Relaxed point defects in Co13Pt3 (P-6m2)

Each is one defect in a periodic cell, named by the atoms that it adds and removes. Nearby atoms may have rearranged, and its site needn't be the most stable one. Unless it was free, the lattice is the bulk crystal's, which may come from another functional.

One interstitial H atom (Co39HPt9, net moment 76.7 μB), relaxed in r2SCAN with the lattice free:
49
Lattice="0 0 8.2576 7.6986 4.4448 0 -7.6986 4.4448 0" pbc="T T T"
Co -1.256 2.232 0.015
Co 1.273 2.232 0.015
Co -2.563 4.447 0.001
Co 0.008 4.422 0.015
Co 2.58 4.447 0.001
Co 0.008 8.882 0.001
Co 0.008 1.451 2.018
Co -6.435 3.718 2.013
Co -3.814 3.719 2.013
Co -1.301 3.718 2.018
Co 1.317 3.718 2.018
Co 3.831 3.719 2.013
Co -2.559 5.894 2.013
Co 2.575 5.894 2.013
Co -1.248 8.163 2.013
Pt -2.561 1.479 2.065
Pt -5.121 5.924 2.065
Pt 0.008 5.929 2.065
Co -1.205 0.697 4.122
Pt -5.124 2.962 4.118
Co -2.56 3.045 4.122
Pt 0.008 2.962 4.126
Co 2.576 3.045 4.122
Co -6.478 5.142 4.122
Co -3.768 5.142 4.122
Co -1.347 5.145 4.122
Co 1.363 5.145 4.122
Co 3.784 5.142 4.122
Pt -2.558 7.407 4.118
Co 0.008 7.492 4.122
Co 0.008 1.385 6.204
Pt -2.562 1.479 6.178
Co -6.432 3.716 6.224
Co -3.817 3.718 6.224
Co 3.833 3.718 6.224
Co -1.358 3.751 6.204
Co 1.374 3.751 6.204
Pt -5.121 5.923 6.178
Co -2.559 5.897 6.224
Pt 0.008 5.93 6.178
Co 2.575 5.897 6.224
Co -1.25 8.161 6.224
H 0.008 2.962 7.254
Co -3.89 2.249 8.251
Co -5.124 4.388 8.251
Co 5.14 4.388 8.251
Co -3.793 6.694 8.251
Co -1.323 6.695 8.251
Co 1.339 6.695 8.251

One interstitial N atom (Co52NPt12, net moment 102.2 μB), relaxed in r2SCAN with the lattice free:
65
Lattice="5.1429 -0.0021 8.2816 5.1429 0.0021 -8.2816 -5.1429 8.892 -0.0023" pbc="T T T"
Co 5.145 1.436 -6.268
Co 3.82 3.746 -6.274
Co 2.571 5.929 -6.257
Co 1.254 8.181 -6.252
Co 3.929 0.717 -4.151
Co 6.361 0.717 -4.151
Pt 5.145 2.982 -4.196
Co 2.57 3.066 -4.153
Co 3.789 5.172 -4.156
Co 1.371 5.163 -4.132
Pt 2.572 7.433 -4.146
Co 0.002 7.521 -4.133
Co 5.145 1.33 -2.094
Pt 2.548 1.481 -2.103
Pt 7.742 1.481 -2.103
Co 3.717 3.803 -2.101
Co 6.573 3.803 -2.101
Pt 0.002 5.946 -2.076
Pt 5.145 5.976 -2.099
Co 1.301 3.732 -2.041
Co 2.573 5.931 -2.04
Co -1.272 8.173 -2.025
Co 1.276 8.173 -2.025
Co 3.887 8.182 -2.039
N 5.145 2.978 -1.124
Co 3.835 2.218 0.028
Co 6.454 2.218 0.028
Co -1.23 2.258 -0.008
Co 1.233 2.258 -0.008
Co 0.002 4.399 -0.009
Co -2.531 4.478 0.018
Co 2.535 4.478 0.018
Co 5.145 4.491 0.031
Co -3.816 6.713 0
Co -1.334 6.704 -0.005
Co 1.338 6.704 -0.005
Co 3.82 6.713 0
Co -2.581 8.847 -0.006
Co 0.002 8.848 0.017
Co 2.584 8.847 -0.006
Co 5.145 1.453 2.012
Co 1.326 3.743 2.008
Co 3.822 3.743 2.014
Co 6.468 3.743 2.014
Co 2.576 5.927 2.025
Co -1.269 8.175 2.017
Co 1.272 8.175 2.017
Co 3.893 8.179 2.03
Pt 2.565 1.494 2.07
Pt 7.725 1.494 2.07
Pt 0.002 5.942 2.059
Pt 5.145 5.945 2.094
Co 3.937 0.714 4.125
Co 6.353 0.714 4.125
Pt 5.145 2.984 4.121
Co 2.576 3.064 4.128
Co 1.357 5.17 4.126
Co 3.776 5.161 4.15
Pt 2.574 7.431 4.135
Co 0.002 7.511 4.121
Co 5.145 1.471 6.241
Co 3.846 3.729 6.24
Co 2.574 5.929 6.242
Co 1.26 8.18 6.242
Co 5.145 0.007 8.259

One interstitial B atom (BCo52Pt12, net moment 101.5 μB), relaxed in r2SCAN with the lattice free:
65
Lattice="5.1575 0.0016 8.2518 5.1575 -0.0016 -8.2518 -5.1575 8.9029 0.0017" pbc="T T T"
Co 5.179 1.136 -6.165
Co 3.585 3.866 -6.182
Co 2.59 5.984 -6.249
Co 1.351 8.113 -6.247
Pt 5.179 2.966 -4.301
Co 3.946 0.694 -4.107
Co 6.412 0.694 -4.107
Co 2.589 3.036 -4.112
Co 1.404 5.136 -4.147
Co 3.814 5.16 -4.119
Pt 2.6 7.418 -4.108
Co 0.022 7.515 -4.142
Co 5.179 1.475 -2.086
Co 3.9 3.692 -2.079
Co 6.458 3.692 -2.079
Pt 0.022 5.921 -2.095
Pt 5.179 5.925 -2.074
Pt 2.594 1.472 -2.046
Pt 7.765 1.472 -2.046
Co 1.353 3.723 -1.984
Co 2.6 5.903 -2.018
Co -1.225 8.175 -2.011
Co 1.268 8.175 -2.011
Co 3.911 8.159 -2.011
Co -1.245 2.218 0.005
Co 1.289 2.218 0.005
Co 3.955 2.223 -0.006
Co 6.403 2.223 -0.006
Co 0.022 4.42 -0.012
Co 2.638 4.437 -0.046
Co 5.179 4.382 -0.024
Co -3.807 6.679 -0.014
Co -1.309 6.69 -0.007
Co 1.352 6.69 -0.007
Co 3.85 6.679 -0.014
Co -2.547 8.82 0.004
Co 2.59 8.82 0.004
Co 0.022 8.88 -0.002
B 0.022 2.966 1.419
Co 3.953 3.673 2.013
Co 6.405 3.673 2.013
Co 2.611 5.986 2.003
Co 3.849 8.115 2.005
Co -1.232 8.169 2.036
Co 1.276 8.169 2.036
Co 5.179 1.45 2.061
Pt 2.607 1.466 2.082
Pt 7.751 1.466 2.082
Co 1.616 3.867 2.07
Pt 0.022 5.925 2.078
Pt 5.179 5.924 2.061
Co 3.968 0.693 4.136
Co 6.39 0.693 4.136
Co 2.612 3.038 4.14
Co 3.797 5.138 4.105
Co 1.387 5.161 4.133
Pt 2.601 7.42 4.144
Co 0.022 7.498 4.128
Pt 5.179 2.964 4.175
Co 2.601 5.905 6.234
Co 1.29 8.16 6.241
Co 5.179 1.435 6.271
Co 3.848 3.725 6.268
Co 2.562 4.439 8.206
Co 0.022 8.852 8.222

One interstitial O atom (Co52OPt12, net moment 103.6 μB), relaxed in r2SCAN with the lattice free:
65
Lattice="5.1472 -0.0004 8.2937 5.1472 0.0004 -8.2937 -5.1472 8.9021 -0.0004" pbc="T T T"
Co 5.149 1.436 -6.275
Co 3.814 3.751 -6.277
Co 2.568 5.931 -6.265
Co 1.256 8.185 -6.261
Co 3.927 0.715 -4.16
Co 6.371 0.715 -4.16
Pt 5.149 2.985 -4.189
Co 2.571 3.061 -4.164
Co 3.796 5.184 -4.171
Pt 2.573 7.439 -4.155
Co 1.376 5.165 -4.132
Co 0.002 7.532 -4.13
Co 5.149 1.28 -2.14
Pt 2.551 1.484 -2.113
Pt 7.747 1.484 -2.113
Co 3.669 3.836 -2.146
Co 6.629 3.836 -2.146
Pt 0.002 5.95 -2.074
Pt 5.149 5.974 -2.107
Co 1.293 3.728 -2.028
Co 2.576 5.949 -2.032
Co -1.28 8.177 -2.019
Co 1.283 8.177 -2.019
Co 3.888 8.187 -2.041
O 5.149 2.987 -1.122
Co 0.002 0.016 -0.019
Co 3.793 2.198 0.038
Co 6.505 2.198 0.038
Co -1.238 2.256 -0.007
Co 1.242 2.256 -0.007
Co 0.002 4.394 -0.005
Co -2.523 4.49 0.016
Co 2.526 4.49 0.016
Co -3.831 6.718 0.004
Co -1.344 6.719 -0.002
Co 1.348 6.719 -0.002
Co 3.834 6.718 0.004
Co -2.584 8.866 -0.005
Co 0.002 8.854 0.02
Co 2.588 8.866 -0.005
Co 5.149 4.548 0.051
Co 5.149 1.472 2.015
Co 3.839 3.741 2.021
Co 6.459 3.741 2.021
Co 1.337 3.75 2.017
Co 2.583 5.931 2.028
Co -1.265 8.189 2.022
Co 1.268 8.189 2.022
Co 3.894 8.184 2.033
Pt 2.563 1.492 2.084
Pt 7.735 1.492 2.084
Pt 0.002 5.948 2.053
Pt 5.149 5.956 2.124
Co 3.942 0.711 4.128
Co 6.356 0.711 4.128
Pt 5.149 2.986 4.133
Co 2.58 3.061 4.129
Co 1.354 5.183 4.123
Pt 2.578 7.439 4.138
Co 0.002 7.518 4.123
Co 3.775 5.165 4.161
Co 5.149 1.471 6.256
Co 3.858 3.727 6.265
Co 2.574 5.949 6.262
Co 1.263 8.187 6.252

One interstitial He atom (Co52HePt12, net moment 103 μB), relaxed in r2SCAN with the lattice free:
65
Lattice="5.1391 -0.0202 8.2817 5.139 -0.0203 -8.2817 5.104 8.9041 0.0001" pbc="T T T"
Co 5.127 1.433 -6.174
Co 6.417 3.713 -6.185
Co 7.672 5.889 -6.231
Co 8.984 8.159 -6.196
Co 3.911 0.68 -4.124
Co 6.347 0.681 -4.13
Pt 5.097 2.955 -4.095
Co 7.674 3.026 -4.119
Co 6.464 5.132 -4.104
Co 8.881 5.123 -4.135
Pt 7.667 7.391 -4.126
Co 10.238 7.478 -4.139
Pt 2.58 1.486 -2.055
Pt 7.703 1.453 -2.053
Pt 10.253 5.908 -2.085
Co 6.353 8.17 -2.065
Co 8.999 8.152 -2.051
Co 5.135 1.419 -1.996
Co 3.783 3.734 -1.993
Co 6.424 3.7 -2.017
Co 8.953 3.694 -2.008
Pt 5.108 5.928 -2.049
Co 7.681 5.887 -1.995
Co 11.505 8.138 -2.017
Co 5.226 0.009 0.015
He 1.223 0.707 0.015
Co 9.063 2.235 0.016
Co 3.958 2.267 0.015
Co 6.412 2.256 0.016
Co 11.573 2.496 0.015
Co 5.172 4.4 0.016
Co 7.726 4.441 0.015
Co 10.255 4.418 0.016
Co 2.621 4.505 0.015
Co 8.967 6.648 0.016
Co 14.043 6.614 0.016
Co 6.473 6.705 0.016
Co 11.583 6.673 0.016
Co 7.951 8.746 0.016
Co 15.131 8.716 0.016
Co 12.768 8.826 0.016
Co 5.135 1.419 2.027
Co 3.783 3.734 2.024
Co 6.424 3.7 2.048
Co 8.953 3.694 2.039
Co 7.681 5.887 2.026
Co 11.505 8.138 2.048
Pt 2.58 1.486 2.085
Pt 7.703 1.453 2.084
Pt 5.108 5.928 2.08
Pt 10.253 5.908 2.116
Co 6.353 8.17 2.096
Co 8.999 8.152 2.083
Pt 5.098 2.955 4.126
Co 7.674 3.026 4.15
Co 6.463 5.132 4.136
Co 3.911 0.68 4.155
Co 6.347 0.681 4.161
Co 8.881 5.123 4.166
Pt 7.667 7.391 4.157
Co 10.238 7.478 4.17
Co 5.127 1.434 6.205
Co 6.417 3.713 6.216
Co 8.984 8.159 6.227
Co 7.672 5.889 6.262
